Relaxed point defects in BaTeSeSr2Be2O3 (R3)

Each is one defect in a periodic cell, named by the atoms that it adds and removes. Nearby atoms may have rearranged, and its site needn't be the most stable one. Unless it was free, the lattice is the bulk crystal's, which may come from another functional.

Be in place of one O atom (Ba6Be13O17Se6Sr12Te6, charge +3, atomic moments summing to 0.4 μB), loosely relaxed in r2SCAN:
60
Lattice="4.8449 -8.3916 0 2.4224 1.3986 11.1073 -9.6897 -8.3916 0" pbc="T T T"
Ba -0.039 -8.455 0.013
Ba -9.606 -8.399 0.097
Te -2.399 -6.97 2.04
Te 0.021 -2.872 2.029
Te -0.04 -11.251 2.054
Te -4.866 -11.16 2.102
Te -7.122 -7.067 2.076
Te 2.476 -7 2.433
Sr -4.458 -13.907 3.722
Sr 2.38 -10.156 3.896
Sr -0.193 -5.547 3.938
Sr -7.331 -9.822 4.031
Sr -2.446 -9.812 3.97
Sr -4.808 -5.641 4.04
Be 2.431 -7.395 4.937
O 1.474 -8.346 5.497
O 3.807 -6.927 5.6
O -3.072 -13.983 5.734
Be -0.041 -11.224 5.744
Be -0.046 -8.451 5.688
O -3.353 -8.281 5.733
Be 4.754 -8.293 5.719
O -0.89 -7.166 5.712
Be -7.283 -6.977 5.665
Be -2.433 -7.045 5.712
Be 3.153 -5.551 5.687
O -0.743 -1.275 5.689
O 1.409 0.252 5.694
Be -2.423 -12.598 5.809
O -0.911 -12.48 5.778
O -3.398 -11.414 5.77
O 1.486 -11.381 5.805
Be -4.899 -11.247 5.752
O -5.554 -9.879 5.828
O -0.694 -9.835 5.764
Be -4.877 -8.466 5.829
O -5.79 -7.224 5.842
O -3.015 -5.628 5.814
O -0.897 -3.978 5.765
Be -0.066 -2.675 5.824
Be -2.433 -4.206 5.89
O 3.795 -4.189 5.865
O 1.453 -2.77 6.036
Be 2.433 -3.722 6.593
Sr -2.442 -9.812 7.524
Sr 2.311 -9.739 7.476
Sr -4.828 -5.609 7.549
Sr -0.203 -5.655 7.554
Sr 2.414 -0.985 7.604
Sr 5.18 -5.607 7.73
Se 2.472 -4.175 8.808
Se 0.018 -8.367 9.188
Se 4.827 -8.279 9.241
Se -2.41 -4.174 9.173
Se -2.391 -12.608 9.301
Se -4.825 -8.38 9.283
Ba -0.058 -2.787 11.029
Ba 0.028 -11.193 11.052
Ba -4.778 -11.138 11.103
Ba -2.37 -7.001 11.067

Be in place of one O atom (Ba6Be13O17Se6Sr12Te6, charge -1, atomic moments summing to 0.4 μB), relaxed in r2SCAN:
60
Lattice="4.8449 -8.3916 0 2.4224 1.3986 11.1073 -9.6897 -8.3916 0" pbc="T T T"
Ba -2.414 -12.62 0.021
Ba -4.85 -8.412 0.001
Ba -0.01 -8.408 0.006
Ba -2.445 -4.194 0.041
Te 2.422 -6.938 2.045
Te -4.797 -11.197 2.08
Te -7.271 -7.055 2.134
Te -2.446 -7.033 2.139
Te -0.039 -2.789 2.09
Te -0.005 -11.203 2.168
Be 2.372 -4.555 3.037
Sr -7.274 -9.949 4.046
Sr 2.448 -9.754 4.045
Sr -4.786 -13.998 4.092
Sr -2.436 -9.813 4.061
Sr -4.87 -5.623 4.062
Sr -0.103 -5.633 4.066
Be 2.458 -4.31 5.494
O 1.518 -8.168 5.723
O -0.885 -12.437 5.812
O -3.295 -11.354 5.822
O 1.539 -11.323 5.802
Be -4.827 -11.218 5.792
Be 0.008 -11.183 5.755
O -5.468 -9.819 5.801
O -0.62 -9.777 5.809
Be 4.869 -8.44 5.843
O -3.314 -8.256 5.813
O -5.732 -7.16 5.819
O 3.958 -7.2 5.752
Be -7.264 -7.042 5.801
Be -2.439 -6.993 5.803
Be 2.44 -6.913 5.781
O -3.091 -5.6 5.803
O -0.912 -4.097 5.815
O 3.982 -4.067 5.849
Be 0 -2.864 5.79
O -0.618 -1.451 5.803
O 1.552 0.085 5.811
O -3.041 -14.024 5.873
Be -2.416 -12.615 5.904
Be -4.847 -8.414 5.868
Be -0.002 -8.364 5.858
O -0.91 -7.125 5.88
Be -2.442 -4.205 5.869
O 1.506 -3.091 5.89
Sr 2.419 -9.736 7.537
Sr 2.428 -1.533 7.545
Sr -2.411 -9.797 7.566
Sr -4.864 -5.599 7.569
Sr 0.081 -5.551 7.597
Sr 4.715 -5.615 7.568
Se -2.399 -12.592 9.241
Se -4.837 -8.356 9.213
Se -2.409 -4.174 9.242
Se -0.004 -8.409 9.262
Se 4.841 -8.43 9.252
Se 2.381 -4.175 9.4
Ba -4.832 -11.143 11.028
Ba 2.423 1.379 11.095

Be in place of one Se atom (Ba6Be13O18Se5Sr12Te6, charge +2), loosely relaxed in r2SCAN:
60
Lattice="4.8449 -8.3916 0 2.4224 1.3986 11.1073 -9.6897 -8.3916 0" pbc="T T T"
Ba -2.451 -12.622 0.025
Ba -4.852 -8.414 0.019
Ba 2.385 -4.153 0.03
Ba -4.752 -16.696 0.052
Te -0.026 -11.163 2.016
Te -4.812 -11.216 2.102
Te -7.233 -6.99 2.121
Te -2.342 -6.974 2.079
Te 2.43 -6.979 2.136
Te -0.1 -2.731 2.127
Sr -7.21 -9.887 3.897
Sr 2.241 -9.802 3.884
Sr -4.816 -13.951 3.95
Sr -2.405 -9.779 3.99
Sr -4.748 -5.593 3.961
Sr 0.066 -5.506 4.092
O -8.142 -8.251 5.472
O 1.509 -11.387 5.597
Be -4.82 -11.177 5.631
Be -0.027 -11.242 5.614
Be -7.245 -6.984 5.568
O -3.083 -14.007 5.728
O -0.901 -12.481 5.687
O -5.445 -9.782 5.676
Be -4.813 -8.379 5.734
O -3.281 -8.236 5.727
O -5.726 -7.144 5.694
Be -2.363 -7.005 5.709
O 3.96 -4.03 5.689
Be -2.42 -12.614 5.762
O -3.306 -11.358 5.764
O -0.581 -9.818 5.792
Be 0.042 -8.403 5.818
O 1.597 -8.323 5.823
O -0.827 -7.146 5.755
O -2.982 -5.606 5.756
Be -2.401 -4.197 5.811
O 1.539 -2.957 5.78
Be 4.987 -8.419 5.867
O 1.878 -5.651 5.901
Be 2.442 -4.213 5.857
O -0.896 -3.92 5.943
Be 2.439 -7.066 6.012
Be 0.064 -2.759 6.115
O 3.99 -7.343 6.458
O -0.362 -1.294 6.704
Sr 2.536 -1.376 7.432
Sr -2.455 -9.78 7.514
Sr -4.854 -5.651 7.476
Sr 1.895 -10.088 7.586
Sr -0.05 -5.622 7.593
Sr 4.925 -5.276 7.566
Be 4.223 -8.413 7.683
Se -4.897 -8.39 9.229
Se 2.408 -4.093 9.203
Se -2.402 -12.56 9.251
Se -0.084 -8.39 9.262
Se -2.489 -4.267 9.272
Ba 2.391 -6.962 11.031
Ba -0.038 -2.866 11.093

Be in place of one Se atom (Ba6Be13O18Se5Sr12Te6, charge -2, atomic moments summing to 0.6 μB), loosely relaxed in r2SCAN:
60
Lattice="4.8449 -8.3916 0 2.4224 1.3986 11.1073 -9.6897 -8.3916 0" pbc="T T T"
Te -4.837 -11.195 2.099
Te -7.259 -6.988 2.093
Te -2.412 -6.981 2.106
Te 2.424 -6.952 2.13
Te 0.013 -2.812 2.139
Te -0.03 -11.199 2.175
Sr -4.83 -13.99 4.011
Sr -7.272 -9.813 4.009
Sr -2.425 -9.781 4.001
Sr 2.424 -9.779 4.003
Sr -4.842 -5.589 4.015
Sr 0.007 -5.582 4.021
Be -4.842 -11.194 5.725
Be 0.003 -11.189 5.72
O 3.954 -7.139 5.723
Be -7.271 -6.998 5.724
Be -2.425 -6.987 5.741
Be 2.426 -6.988 5.731
Be 0 -2.796 5.738
O -0.643 -1.401 5.723
O 1.527 0.147 5.689
O -3.047 -13.985 5.77
Be -2.417 -12.585 5.83
O -0.886 -12.441 5.798
O -3.31 -11.336 5.757
O 1.531 -11.337 5.751
O -5.472 -9.794 5.76
O -0.637 -9.789 5.765
Be -4.843 -8.397 5.821
Be -0.001 -8.389 5.826
Be 4.843 -8.395 5.803
O -3.315 -8.238 5.769
O 1.525 -8.234 5.765
O -5.74 -7.15 5.773
O -0.897 -7.138 5.783
O -3.067 -5.594 5.78
O 1.786 -5.591 5.793
Be -2.425 -4.194 5.837
Be 2.427 -4.19 5.841
O -0.892 -4.052 5.799
O 3.957 -4.049 5.754
O 1.529 -2.943 5.782
Sr -2.413 -9.787 7.545
Sr 2.446 -9.779 7.559
Sr -4.873 -5.617 7.559
Sr 0.013 -5.586 7.555
Sr 4.848 -5.646 7.561
Sr 2.399 -1.347 7.562
Se -2.383 -12.501 9.223
Se -4.759 -8.407 9.219
Se -0.073 -8.389 9.205
Se -2.472 -4.277 9.2
Se 2.439 -4.184 9.199
Be 4.838 -8.401 9.271
Ba 2.481 -7.028 11.041
Ba 7.225 -7.012 11.049
Ba -0.003 -2.704 11.017
Ba 0.051 -11.163 11.072
Ba -2.41 -6.982 11.103
Ba 4.828 -2.802 11.07

Be in place of one Se atom (Ba6Be13O18Se5Sr12Te6, charge -4), loosely relaxed in r2SCAN:
60
Lattice="4.8449 -8.3916 0 2.4224 1.3986 11.1073 -9.6897 -8.3916 0" pbc="T T T"
Te -4.835 -11.193 2.086
Te -7.261 -7.005 2.079
Te -2.408 -6.989 2.124
Te -0.037 -11.205 2.174
Te 2.432 -6.929 2.163
Te 0.031 -2.849 2.151
Sr -4.815 -13.979 3.997
Sr -7.267 -9.815 4.018
Sr -2.431 -9.777 4.006
Sr 2.421 -9.776 3.977
Sr -4.846 -5.592 4.019
Sr 0.001 -5.602 4.036
O 1.534 -11.33 5.747
Be -4.846 -11.193 5.726
Be 0.007 -11.184 5.725
O 1.524 -8.234 5.737
O 3.954 -7.137 5.679
Be -7.274 -6.997 5.728
Be 2.427 -6.989 5.728
O 3.956 -4.05 5.736
Be -0.003 -2.795 5.743
O -0.643 -1.4 5.673
O 1.525 0.15 5.671
O -3.046 -13.982 5.762
Be -2.42 -12.583 5.84
O -0.886 -12.437 5.804
O -3.313 -11.332 5.755
O -5.477 -9.794 5.76
O -0.638 -9.785 5.764
Be -4.849 -8.397 5.833
Be 0.002 -8.385 5.837
Be 4.841 -8.392 5.801
O -3.32 -8.233 5.773
O -5.74 -7.145 5.776
O -0.898 -7.133 5.815
Be -2.427 -6.982 5.753
O -3.073 -5.589 5.783
O 1.788 -5.59 5.816
Be -2.427 -4.19 5.844
Be 2.428 -4.189 5.841
O -0.894 -4.055 5.807
O 1.526 -2.947 5.789
Sr -2.408 -9.779 7.536
Sr 2.501 -9.757 7.563
Sr 4.821 -5.68 7.582
Sr -4.888 -5.624 7.57
Sr 0.031 -5.567 7.589
Sr 2.358 -1.345 7.588
Se -2.373 -12.473 9.199
Se -4.745 -8.414 9.205
Se -0.068 -8.394 9.2
Se -2.499 -4.28 9.19
Se 2.46 -4.168 9.205
Be 4.853 -8.393 9.325
Ba 2.516 -7.025 11.003
Ba 7.161 -7.043 11.016
Ba 0.014 -2.712 11.001
Ba 0.046 -11.171 11.078
Ba -2.399 -6.981 11.098
Ba 4.818 -2.824 11.054

Be in place of one Se atom (Ba6Be13O18Se5Sr12Te6, charge +1, atomic moments summing to 0.3 μB), loosely relaxed in r2SCAN:
60
Lattice="4.8449 -8.3916 0 2.4224 1.3986 11.1073 -9.6897 -8.3916 0" pbc="T T T"
Ba -2.453 -12.616 0.021
Ba -4.855 -8.409 0.03
Ba 2.392 -4.152 0.011
Te -0.023 -11.164 2.016
Te -4.821 -11.239 2.114
Te -7.253 -6.998 2.091
Te -2.327 -6.959 2.051
Te 2.421 -6.98 2.092
Te -0.096 -2.736 2.107
Sr -7.241 -9.89 3.912
Sr 2.257 -9.782 3.876
Sr -4.757 -5.604 3.949
Sr -4.837 -14.011 3.979
Sr -2.41 -9.772 3.97
Sr 0.086 -5.495 4.103
O -8.188 -8.237 5.438
O 1.518 -11.379 5.578
Be -4.824 -11.192 5.643
Be -0.018 -11.232 5.596
Be -7.265 -6.993 5.571
O -3.071 -13.998 5.715
Be -2.412 -12.604 5.739
O -0.887 -12.479 5.674
O -3.301 -11.351 5.739
O -5.453 -9.793 5.687
Be -4.822 -8.392 5.725
O -3.291 -8.229 5.705
O -5.744 -7.162 5.69
O -0.839 -7.14 5.746
Be -2.374 -6.994 5.69
O 3.973 -4.055 5.712
O -0.59 -9.81 5.753
Be 0.035 -8.397 5.789
O 1.584 -8.305 5.789
O -2.991 -5.594 5.751
Be -2.393 -4.186 5.805
O 1.55 -2.963 5.799
O 1.873 -5.657 5.923
Be 2.452 -4.22 5.893
Be 4.987 -8.415 5.995
O -0.885 -3.922 5.956
Be 2.454 -7.073 6.059
Be 0.076 -2.754 6.155
O 3.976 -7.338 6.487
O -0.321 -1.316 6.79
Sr -2.45 -9.776 7.496
Sr -4.87 -5.653 7.473
Sr 2.499 -1.329 7.465
Sr 1.94 -10.032 7.581
Sr -0.053 -5.636 7.594
Sr 4.967 -5.34 7.602
Be 4.251 -8.404 7.896
Se -2.38 -12.511 9.242
Se -4.833 -8.396 9.219
Se -0.141 -8.399 9.248
Se 2.411 -4.093 9.2
Se -2.504 -4.273 9.258
Ba 2.42 -7.009 10.943
Ba -0.043 -2.811 11.034
Ba -2.374 -15.332 11.056

Be in place of one Se atom (Ba6Be13O18Se5Sr12Te6, charge -1, atomic moments summing to 0.3 μB), relaxed in r2SCAN:
60
Lattice="4.8449 -8.3916 0 2.4224 1.3986 11.1073 -9.6897 -8.3916 0" pbc="T T T"
Ba -4.838 -8.387 0.001
Te -4.847 -11.196 2.093
Te -0.016 -11.191 2.125
Te -7.27 -6.993 2.09
Te -2.419 -6.982 2.102
Te 2.426 -6.967 2.114
Te 0.009 -2.804 2.114
Sr -4.832 -13.987 4.006
Sr -7.27 -9.799 4
Sr -2.424 -9.782 4.005
Sr 2.419 -9.781 4.005
Sr -4.843 -5.589 4.012
Sr 0.002 -5.591 4.021
Be -4.841 -11.189 5.719
Be 0.004 -11.186 5.722
O 3.959 -7.138 5.748
Be -7.268 -6.996 5.727
Be -2.42 -6.988 5.731
Be 2.43 -6.991 5.734
Be 0 -2.794 5.732
O -0.639 -1.397 5.734
O 1.534 0.144 5.731
O -3.052 -13.987 5.774
Be -2.42 -12.587 5.826
O -0.89 -12.435 5.783
O -3.312 -11.336 5.763
O 1.532 -11.336 5.758
O -5.473 -9.79 5.754
O -0.635 -9.787 5.765
Be -4.841 -8.391 5.817
Be 0.003 -8.388 5.824
Be 4.848 -8.393 5.817
O -3.312 -8.238 5.769
O 1.531 -8.237 5.767
O -5.737 -7.143 5.777
O -0.891 -7.137 5.782
O -3.061 -5.593 5.776
O 1.792 -5.592 5.788
Be -2.421 -4.194 5.828
Be 2.426 -4.192 5.828
O -0.89 -4.048 5.792
O 3.956 -4.045 5.761
O 1.529 -2.945 5.772
Sr -2.414 -9.786 7.525
Sr 2.436 -9.787 7.529
Sr -4.852 -5.601 7.535
Sr 0.01 -5.593 7.539
Sr 4.839 -5.611 7.544
Sr 2.425 -1.387 7.542
Se -2.404 -12.539 9.226
Se -4.798 -8.396 9.22
Se -0.035 -8.394 9.227
Se -2.453 -4.233 9.224
Se 2.434 -4.19 9.222
Be 4.852 -8.395 9.267
Ba 0.014 -11.183 11.097
Ba 2.442 -7.001 11.076
Ba 7.236 -7.014 11.064
Ba 0.001 -2.754 11.062
Ba 4.833 -2.798 11.087

Be in place of one Se atom (Ba6Be13O18Se5Sr12Te6, charge -3, atomic moments summing to 0.3 μB), loosely relaxed in r2SCAN:
60
Lattice="4.8449 -8.3916 0 2.4224 1.3986 11.1073 -9.6897 -8.3916 0" pbc="T T T"
Te -4.832 -11.19 2.088
Te -7.254 -6.999 2.093
Te -2.408 -6.994 2.128
Te 2.43 -6.941 2.121
Te -0.038 -11.215 2.179
Te 0.039 -2.834 2.169
Sr -4.832 -13.985 3.999
Sr -7.269 -9.817 4.021
Sr -2.423 -9.771 3.997
Sr 2.424 -9.773 3.99
Sr -4.837 -5.597 4.016
Sr 0.007 -5.601 4.023
O -3.311 -11.332 5.75
Be -4.843 -11.191 5.725
Be 0.006 -11.186 5.723
O 1.523 -8.232 5.743
O 3.954 -7.137 5.673
Be -7.274 -6.998 5.723
Be -2.426 -6.985 5.744
Be 2.428 -6.988 5.721
O 3.956 -4.047 5.738
Be -0.002 -2.796 5.736
O -0.644 -1.401 5.711
O 1.525 0.147 5.681
O -3.047 -13.983 5.753
Be -2.42 -12.584 5.828
O -0.887 -12.437 5.804
O 1.534 -11.333 5.753
O -5.474 -9.792 5.767
O -0.638 -9.787 5.764
Be -4.845 -8.394 5.829
Be -0.001 -8.387 5.83
Be 4.84 -8.392 5.8
O -3.316 -8.237 5.773
O -5.741 -7.146 5.776
O -0.898 -7.136 5.798
O -3.07 -5.591 5.788
O 1.789 -5.589 5.793
Be -2.425 -4.192 5.846
Be 2.427 -4.186 5.843
O -0.891 -4.054 5.808
O 1.526 -2.941 5.802
Sr -2.417 -9.782 7.536
Sr 4.828 -5.678 7.546
Sr 2.47 -9.74 7.561
Sr -4.89 -5.625 7.564
Sr 0.036 -5.6 7.562
Sr 2.376 -1.313 7.585
Se -2.398 -12.472 9.224
Se -4.742 -8.401 9.223
Se -0.09 -8.399 9.215
Se -2.476 -4.272 9.194
Se 2.449 -4.171 9.2
Be 4.848 -8.399 9.352
Ba 2.526 -7.061 10.993
Ba 7.175 -7.056 11.01
Ba 0.016 -2.713 11.017
Ba 0.053 -11.172 11.08
Ba -2.395 -6.976 11.106
Ba 4.794 -2.785 11.069

Be in place of one Te atom (Ba6Be13O18Se6Sr12Te5, charge +2), loosely relaxed in r2SCAN:
60
Lattice="4.8449 -8.3916 0 2.4224 1.3986 11.1073 -9.6897 -8.3916 0" pbc="T T T"
Ba 2.383 -4.204 0.01
Be -4.813 -5.626 0.992
Te -6.962 -6.89 1.953
Te -2.671 -6.882 1.953
Te -4.841 -11.241 2.15
Te 2.347 -7.036 2.104
Te -0.013 -2.711 2.145
Sr -4.821 -13.994 4.023
Sr -7.239 -9.746 4.002
Sr -2.528 -9.684 4.048
Sr -0.008 -5.515 4.023
Sr 2.455 -9.731 4.085
Sr -4.84 -5.554 4.171
O -0.637 -9.746 5.64
O -3.046 -13.94 5.747
O -3.317 -11.294 5.749
Be -4.851 -11.158 5.705
O -5.471 -9.751 5.748
O -0.895 -7.097 5.73
Be 2.416 -6.948 5.732
O 3.954 -4.019 5.743
O 1.537 -2.904 5.743
O 1.526 0.202 5.708
Be -2.424 -12.541 5.829
O -0.89 -12.381 5.847
O 1.526 -11.295 5.814
Be -0.004 -11.135 5.767
Be -0.001 -8.349 5.78
Be 4.847 -8.343 5.811
O -3.323 -8.183 5.793
O 1.531 -8.206 5.806
O 3.943 -7.104 5.765
Be -7.267 -6.948 5.755
Be -2.418 -6.943 5.803
O 1.772 -5.554 5.759
Be 2.424 -4.158 5.795
Be 0.013 -2.751 5.754
O -0.629 -1.354 5.802
Be -4.854 -8.351 5.878
O -5.746 -7.099 5.874
O -3.046 -5.546 5.937
Be -2.417 -4.147 5.894
O -0.894 -3.992 5.865
Sr -2.432 -9.802 7.485
Sr 0.027 -5.588 7.532
Sr 4.84 -5.534 7.506
Sr 2.419 -1.35 7.487
Sr 2.468 -9.709 7.552
Sr -4.884 -5.582 7.639
Se -4.889 -8.439 9.209
Se 0.053 -8.406 9.171
Se 4.828 -8.298 9.244
Se 2.397 -4.164 9.223
Se -2.443 -12.547 9.25
Se -2.401 -4.274 9.71
Ba -2.445 -7.315 10.988
Ba 2.389 -6.859 11.003
Ba -2.402 -15.322 11.093
Ba -0.133 -11.084 11.072
Ba 0.159 -2.595 11.057

Be in place of one Te atom (Ba6Be13O18Se6Sr12Te5, charge -2, atomic moments summing to 0.6 μB), loosely relaxed in r2SCAN:
60
Lattice="4.8449 -8.3916 0 2.4224 1.3986 11.1073 -9.6897 -8.3916 0" pbc="T T T"
Ba -2.255 -12.505 0.095
Ba -0.009 -8.562 0.099
Ba -2.573 -4.129 0.1
Be 0.009 -11.19 1.976
Te -4.869 -11.199 2.079
Te -7.271 -7.026 2.083
Te -2.447 -7.017 2.102
Te 2.44 -6.998 2.113
Te 0.014 -2.789 2.093
Sr -4.827 -13.988 4.005
Sr -2.31 -9.858 3.957
Sr 2.323 -9.869 3.995
Sr -7.263 -9.8 4.006
Sr -0.022 -5.602 3.988
Sr -4.852 -5.488 3.951
Be -4.844 -11.192 5.702
O -5.732 -7.148 5.735
O -0.89 -7.148 5.739
Be -7.26 -7.005 5.7
Be -2.424 -7.011 5.692
Be 2.423 -7.005 5.711
O -3.057 -5.61 5.74
O 1.782 -5.605 5.74
O 3.948 -4.05 5.736
O 1.521 -2.953 5.748
Be -0.01 -2.802 5.718
O 1.525 0.14 5.731
O -3.057 -13.999 5.763
Be -2.424 -12.598 5.831
O -0.897 -12.444 5.823
O -3.318 -11.35 5.751
Be 0.003 -11.198 5.755
O -5.484 -9.797 5.766
O -0.63 -9.799 5.826
Be -4.834 -8.398 5.78
Be 0.003 -8.398 5.839
Be 4.836 -8.401 5.807
O -3.304 -8.269 5.751
O 1.534 -8.254 5.791
O 3.953 -7.14 5.76
Be -2.423 -4.211 5.843
Be 2.417 -4.205 5.805
O -0.893 -4.058 5.759
O -0.65 -1.407 5.78
O 1.529 -11.351 5.868
Sr -2.442 -9.808 7.514
Sr -4.835 -5.619 7.504
Sr 0.013 -5.606 7.528
Sr 4.834 -5.59 7.519
Sr 2.41 -1.408 7.51
Sr 2.426 -9.784 7.574
Se -2.436 -12.594 9.221
Se -4.861 -8.41 9.233
Se -0.062 -8.358 9.184
Se 4.913 -8.349 9.178
Se -2.419 -4.287 9.184
Se 2.418 -4.191 9.185
Ba -2.43 -15.376 11.088
Ba -2.414 -7.005 11.099
Ba 4.817 -2.837 11.087

Be in place of one Te atom (Ba6Be13O18Se6Sr12Te5, charge -4), loosely relaxed in r2SCAN:
60
Lattice="4.8449 -8.3916 0 2.4224 1.3986 11.1073 -9.6897 -8.3916 0" pbc="T T T"
Ba -4.837 -8.393 0.024
Ba 4.83 -8.395 0.001
Ba 2.393 -4.235 0.004
Ba -2.264 -12.504 0.127
Ba -0.013 -8.558 0.123
Ba -2.553 -4.133 0.128
Be -0.008 -11.191 2.01
Te -4.895 -11.187 2.112
Te -7.29 -7.06 2.114
Te -2.459 -7.019 2.101
Te 2.461 -6.97 2.12
Te 0.041 -2.798 2.111
Sr -2.279 -9.865 3.902
Sr -4.847 -5.453 3.9
Sr -4.82 -13.973 3.994
Sr 2.298 -9.896 3.952
Sr -7.274 -9.805 3.985
Sr -0.028 -5.611 3.972
Be -4.843 -11.189 5.697
Be 0.003 -11.2 5.746
O -5.729 -7.148 5.731
O -0.891 -7.148 5.732
Be -7.257 -7.006 5.697
Be -2.426 -7.015 5.684
Be 2.426 -7.006 5.705
O -3.059 -5.613 5.734
O 1.782 -5.605 5.737
O -0.892 -4.059 5.746
Be -0.012 -2.799 5.712
O 1.527 0.138 5.739
O -3.058 -14.001 5.772
Be -2.422 -12.597 5.826
O -0.896 -12.446 5.848
O -3.319 -11.35 5.751
O -5.488 -9.797 5.766
O -0.628 -9.8 5.839
Be -4.833 -8.398 5.771
Be 0.005 -8.399 5.824
Be 4.836 -8.398 5.808
O -3.302 -8.275 5.754
O 1.538 -8.254 5.783
O 3.957 -7.133 5.768
Be -2.424 -4.214 5.826
Be 2.415 -4.204 5.804
O 3.948 -4.048 5.751
O 1.521 -2.951 5.759
O -0.651 -1.404 5.774
O 1.53 -11.352 5.878
Sr -2.437 -9.808 7.519
Sr -4.82 -5.62 7.511
Sr 0.005 -5.599 7.523
Sr 4.837 -5.592 7.539
Sr 2.411 -1.411 7.532
Sr 2.424 -9.783 7.561
Se -2.423 -12.596 9.22
Se -4.859 -8.4 9.21
Se 4.913 -8.361 9.153
Se -0.071 -8.342 9.166
Se -2.421 -4.293 9.155
Se 2.41 -4.192 9.188

Be in place of one Te atom (Ba6Be13O18Se6Sr12Te5, charge +1, atomic moments summing to 0.2 μB), loosely relaxed in r2SCAN:
60
Lattice="4.8449 -8.3916 0 2.4224 1.3986 11.1073 -9.6897 -8.3916 0" pbc="T T T"
Ba -2.452 -12.475 0.022
Ba 2.382 -4.191 0.004
Ba -2.348 -4.005 0.006
Be -4.811 -5.61 0.987
Te -7.028 -6.955 1.965
Te -2.658 -6.915 1.968
Te 2.403 -6.977 2.112
Te -4.836 -11.242 2.174
Te -0.018 -2.719 2.151
Sr -4.824 -13.991 4.021
Sr -7.248 -9.754 3.992
Sr -2.433 -9.701 4.018
Sr -0.011 -5.539 4.033
Sr 2.393 -9.72 4.06
Sr -4.845 -5.509 4.093
O -3.319 -11.292 5.746
Be -4.852 -11.15 5.702
O -0.639 -9.742 5.747
Be -7.263 -6.947 5.743
Be 2.419 -6.943 5.744
O 3.952 -4.014 5.748
O 1.532 -2.9 5.746
Be 0.005 -2.75 5.74
O 1.526 0.202 5.717
O -3.049 -13.94 5.761
Be -2.428 -12.538 5.832
O -0.896 -12.379 5.823
O 1.525 -11.298 5.819
Be -0.004 -11.134 5.78
O -5.483 -9.748 5.757
Be -4.848 -8.35 5.841
Be 0 -8.344 5.826
Be 4.842 -8.342 5.81
O -3.315 -8.2 5.781
O 1.531 -8.198 5.813
O -5.739 -7.096 5.82
O -0.898 -7.096 5.754
O 3.947 -7.094 5.779
Be -2.426 -6.95 5.774
O 1.772 -5.551 5.77
Be 2.421 -4.155 5.8
O -0.636 -1.353 5.787
O -3.053 -5.549 5.853
Be -2.419 -4.153 5.869
O -0.894 -3.997 5.852
Sr -2.436 -9.794 7.507
Sr 2.457 -9.724 7.535
Sr 4.828 -5.531 7.532
Sr 2.411 -1.364 7.513
Sr -4.865 -5.572 7.592
Sr 0.027 -5.574 7.553
Se -4.896 -8.422 9.199
Se 0.065 -8.407 9.186
Se 4.831 -8.301 9.248
Se 2.398 -4.15 9.245
Se -2.433 -12.54 9.25
Se -2.407 -4.323 9.575
Ba -2.435 -7.309 10.983
Ba -2.397 -15.311 11.094
Ba 2.391 -6.887 11.087

Be in place of one Te atom (Ba6Be13O18Se6Sr12Te5, charge -1, atomic moments summing to 0.3 μB), loosely relaxed in r2SCAN:
60
Lattice="4.8449 -8.3916 0 2.4224 1.3986 11.1073 -9.6897 -8.3916 0" pbc="T T T"
Ba -2.312 -12.533 0.082
Ba -0.004 -8.518 0.091
Ba -2.531 -4.153 0.079
Be -0.001 -11.21 2.044
Te -4.863 -11.197 2.088
Te -7.279 -7.017 2.092
Te -2.436 -7.011 2.102
Te 2.441 -6.987 2.098
Te 0.016 -2.803 2.086
Sr -4.842 -13.989 4.007
Sr 2.346 -9.852 3.974
Sr -7.265 -9.797 4.01
Sr -2.338 -9.839 3.96
Sr -0.009 -5.603 4.006
Sr -4.847 -5.516 3.951
Be -4.845 -11.191 5.712
Be 0 -11.198 5.739
O -5.731 -7.145 5.732
Be -7.261 -7.004 5.708
Be -2.426 -7.008 5.698
Be 2.426 -7.003 5.71
O -3.062 -5.609 5.741
Be -0.009 -2.805 5.71
O -3.059 -13.999 5.769
Be -2.427 -12.598 5.824
O -0.898 -12.443 5.791
O 1.526 -11.353 5.796
O -3.319 -11.348 5.753
O -5.485 -9.796 5.771
O -0.632 -9.799 5.796
Be -4.838 -8.398 5.787
Be 0 -8.398 5.823
Be 4.84 -8.4 5.807
O -3.306 -8.266 5.752
O 1.529 -8.249 5.761
O -0.894 -7.147 5.754
O 3.955 -7.141 5.764
O 1.787 -5.604 5.753
Be -2.424 -4.212 5.819
Be 2.419 -4.204 5.813
O -0.894 -4.06 5.758
O 3.95 -4.05 5.759
O 1.522 -2.955 5.761
O -0.643 -1.407 5.751
O 1.529 0.14 5.754
Sr -2.43 -9.803 7.512
Sr 2.427 -9.791 7.503
Sr -4.84 -5.611 7.499
Sr 0.016 -5.598 7.521
Sr 4.827 -5.605 7.526
Sr 2.412 -1.419 7.519
Se -2.419 -12.594 9.236
Se -4.852 -8.399 9.234
Se -0.023 -8.39 9.221
Se 4.866 -8.383 9.211
Se -2.424 -4.221 9.211
Se 2.415 -4.209 9.242
Ba -2.417 -6.994 11.097
Ba 4.827 -2.826 11.083
Ba 2.417 1.396 11.089
